Relaxed structures: P4/mmm MnPt(001) on I4/mcm Mo2B(001)

2 cells of MnPt(001) on 1 of Mo2B(001), with [100] along [010]; the film is strained by −2.1% and −2.1% in the plane and +2.3% along its normal. The learned potential PET-MAD placed the film on the substrate, for up to three pairs of terminations. DFT then relaxed up to 6 Å on each side of the interface, with the rest of the substrate held and the rest of the film rigid, and the same atoms of each slab alone.

The interface (10 B, 16 Mn, 20 Mo and 16 Pt atoms), relaxed in r2SCAN+rVV10:
62
Lattice="5.5335 0 0 0 5.5335 0 0 0 38.4" pbc="T T F"
B 2.768 2.764 6.638
B 0 5.533 6.64
Mo 1.824 0.943 7.319
Mo 4.588 1.823 7.319
Mo 0.943 3.709 7.319
Mo 3.711 4.589 7.317
B 2.768 2.766 8.486
B 0 5.533 8.485
Mo 3.714 0.945 9.658
Mo 0.946 1.821 9.658
Mo 4.587 3.715 9.658
Mo 1.819 4.586 9.659
B 0.001 0 10.856
B 2.767 2.766 10.852
Mo 1.836 0.935 12.02
Mo 4.596 1.834 12.02
Mo 0.937 3.697 12.02
Mo 3.698 4.595 12.02
B 2.767 2.764 13.229
B 0 5.531 13.188
Mo 3.702 0.921 14.393
Mo 0.925 1.829 14.393
Mo 4.609 3.698 14.393
Mo 1.832 4.606 14.393
B 2.766 2.763 15.5
B 0.001 5.529 15.546
Mo 1.707 1.066 16.717
Mo 4.462 1.702 16.716
Mo 1.071 3.822 16.717
Mo 3.827 4.457 16.717
Mn 2.767 2.758 18.783
Mn 0 5.524 18.776
Mn 0.001 2.756 18.888
Mn 2.766 5.523 18.888
Pt 1.385 1.371 20.669
Pt 4.152 1.373 20.668
Pt 1.382 4.138 20.669
Pt 4.149 4.141 20.668
Mn 0 2.755 22.535
Mn 2.767 2.755 22.534
Mn 0 5.522 22.535
Mn 2.767 5.522 22.535
Pt 1.384 1.372 24.384
Pt 4.15 1.372 24.384
Pt 1.384 4.138 24.384
Pt 4.15 4.138 24.384
Mn 0 2.755 26.25
Mn 2.767 2.755 26.25
Mn 0 5.522 26.25
Mn 2.767 5.522 26.25
Pt 1.384 1.372 28.116
Pt 4.15 1.372 28.116
Pt 1.384 4.138 28.116
Pt 4.15 4.138 28.116
Mn 0 2.755 29.982
Mn 2.767 2.755 29.982
Mn 0 5.522 29.982
Mn 2.767 5.522 29.982
Pt 1.384 1.372 31.848
Pt 4.15 1.372 31.848
Pt 1.384 4.138 31.848
Pt 4.15 4.138 31.848

The strained slab of P4/mmm MnPt(001) alone (16 Mn and 16 Pt atoms), relaxed in r2SCAN+rVV10:
32
Lattice="5.5335 0 0 0 5.5335 0 0 0 26.88" pbc="T T F"
Mn 0.001 2.751 6.943
Mn 2.767 2.751 6.943
Mn 0.001 5.518 6.943
Mn 2.767 5.518 6.943
Pt 1.384 1.368 8.766
Pt 4.151 1.368 8.766
Pt 1.384 4.135 8.766
Pt 4.151 4.135 8.766
Mn 0.001 2.751 10.656
Mn 2.767 2.751 10.656
Mn 0.001 5.518 10.656
Mn 2.767 5.518 10.656
Pt 1.384 1.368 12.507
Pt 4.151 1.368 12.507
Pt 1.384 4.135 12.507
Pt 4.151 4.135 12.507
Mn 0.001 2.751 14.373
Mn 2.767 2.751 14.373
Mn 0.001 5.518 14.373
Mn 2.767 5.518 14.373
Pt 1.384 1.368 16.239
Pt 4.151 1.368 16.239
Pt 1.384 4.135 16.239
Pt 4.151 4.135 16.239
Mn 0.001 2.751 18.105
Mn 2.767 2.751 18.105
Mn 0.001 5.518 18.105
Mn 2.767 5.518 18.105
Pt 1.384 1.368 19.972
Pt 4.151 1.368 19.972
Pt 1.384 4.135 19.972
Pt 4.151 4.135 19.972

The interface (10 B, 16 Mn, 20 Mo and 16 Pt atoms), relaxed in r2SCAN+rVV10:
62
Lattice="5.5335 0 0 0 5.5335 0 0 0 38.4" pbc="T T F"
Mo 3.805 0.825 6.799
Mo 0.818 1.728 6.796
Mo 4.71 3.8 6.802
Mo 1.728 4.716 6.798
B 2.761 2.766 7.48
B 5.532 5.533 8.111
Mo 1.859 0.998 9.072
Mo 4.535 1.86 9.073
Mo 0.994 3.673 9.073
Mo 3.671 4.54 9.074
B 5.533 5.533 10.135
B 2.768 2.767 10.359
Mo 3.706 0.94 11.454
Mo 0.94 1.827 11.454
Mo 4.594 3.706 11.454
Mo 1.827 4.594 11.454
B 2.767 2.767 12.554
B 0 0 12.715
Mo 1.841 0.959 13.821
Mo 4.575 1.84 13.821
Mo 0.959 3.692 13.821
Mo 3.693 4.574 13.821
B 0.001 0 14.938
B 2.768 2.766 15.122
Mo 3.704 0.906 16.165
Mo 0.908 1.83 16.165
Mo 4.627 3.702 16.165
Mo 1.831 4.625 16.165
B 2.768 2.766 17.143
B 0.001 5.532 17.247
Mn 1.672 1.11 18.543
Mn 4.424 1.669 18.543
Mn 1.113 3.862 18.543
Mn 3.865 4.421 18.543
Pt 2.769 2.765 20.435
Pt 0.002 5.531 20.422
Pt 0.003 2.764 20.554
Pt 2.769 5.531 20.554
Mn 1.371 1.393 22.337
Mn 4.141 1.367 22.337
Mn 4.167 4.136 22.337
Mn 1.398 4.162 22.337
Pt 0.003 2.764 24.19
Pt 2.769 2.764 24.19
Pt 0.003 5.531 24.19
Pt 2.769 5.531 24.19
Mn 1.386 1.381 26.056
Mn 4.153 1.381 26.056
Mn 1.386 4.148 26.056
Mn 4.153 4.148 26.056
Pt 0.003 2.764 27.922
Pt 2.769 2.764 27.922
Pt 0.003 5.531 27.922
Pt 2.769 5.531 27.922
Mn 1.386 1.381 29.789
Mn 4.153 1.381 29.789
Mn 1.386 4.148 29.789
Mn 4.153 4.148 29.789
Pt 0.003 2.764 31.655
Pt 2.769 2.764 31.655
Pt 0.003 5.531 31.655
Pt 2.769 5.531 31.655

The interface (10 B, 16 Mn, 20 Mo and 16 Pt atoms), relaxed in r2SCAN+rVV10:
62
Lattice="5.5335 0 0 0 5.5335 0 0 0 38.4" pbc="T T F"
B 2.766 2.764 6.501
Mo 1.793 0.944 7.213
Mo 4.587 1.792 7.215
Mo 0.943 3.737 7.212
Mo 3.739 4.586 7.212
B 2.767 2.766 8.283
B 5.533 0 8.403
Mo 3.699 0.959 9.526
Mo 0.96 1.835 9.526
Mo 4.573 3.7 9.525
Mo 1.832 4.572 9.525
B 0.001 0 10.673
B 2.767 2.766 10.787
Mo 1.827 0.94 11.915
Mo 4.594 1.827 11.915
Mo 0.94 3.706 11.915
Mo 3.706 4.594 11.915
B 2.767 2.767 13.039
B 0 0 13.149
Mo 3.692 0.939 14.275
Mo 0.94 1.841 14.276
Mo 4.594 3.692 14.276
Mo 1.841 4.594 14.276
B 0.001 0 15.316
B 2.767 2.767 15.415
Mo 1.717 0.964 16.645
Mo 4.571 1.717 16.643
Mo 0.963 3.818 16.646
Mo 3.817 4.571 16.644
B 2.768 2.768 17.126
Mn 5.528 5.531 18.812
Mn 5.529 2.763 18.966
Mn 2.759 5.526 18.966
Mn 2.76 2.76 19.073
Pt 1.371 1.36 20.79
Pt 4.162 1.371 20.789
Pt 1.36 4.151 20.79
Pt 4.151 4.162 20.789
Mn 2.761 2.761 22.642
Mn 5.527 2.761 22.66
Mn 2.761 5.528 22.66
Mn 5.527 5.528 22.672
Pt 1.377 1.378 24.507
Pt 4.144 1.378 24.507
Pt 1.377 4.144 24.507
Pt 4.144 4.144 24.507
Mn 2.761 2.761 26.373
Mn 5.527 2.761 26.373
Mn 2.761 5.528 26.373
Mn 5.527 5.528 26.373
Pt 1.377 1.378 28.24
Pt 4.144 1.378 28.24
Pt 1.377 4.144 28.24
Pt 4.144 4.144 28.24
Mn 2.761 2.761 30.106
Mn 5.527 2.761 30.106
Mn 2.761 5.528 30.106
Mn 5.527 5.528 30.106
Pt 1.377 1.378 31.972
Pt 4.144 1.378 31.972
Pt 1.377 4.144 31.972
Pt 4.144 4.144 31.972
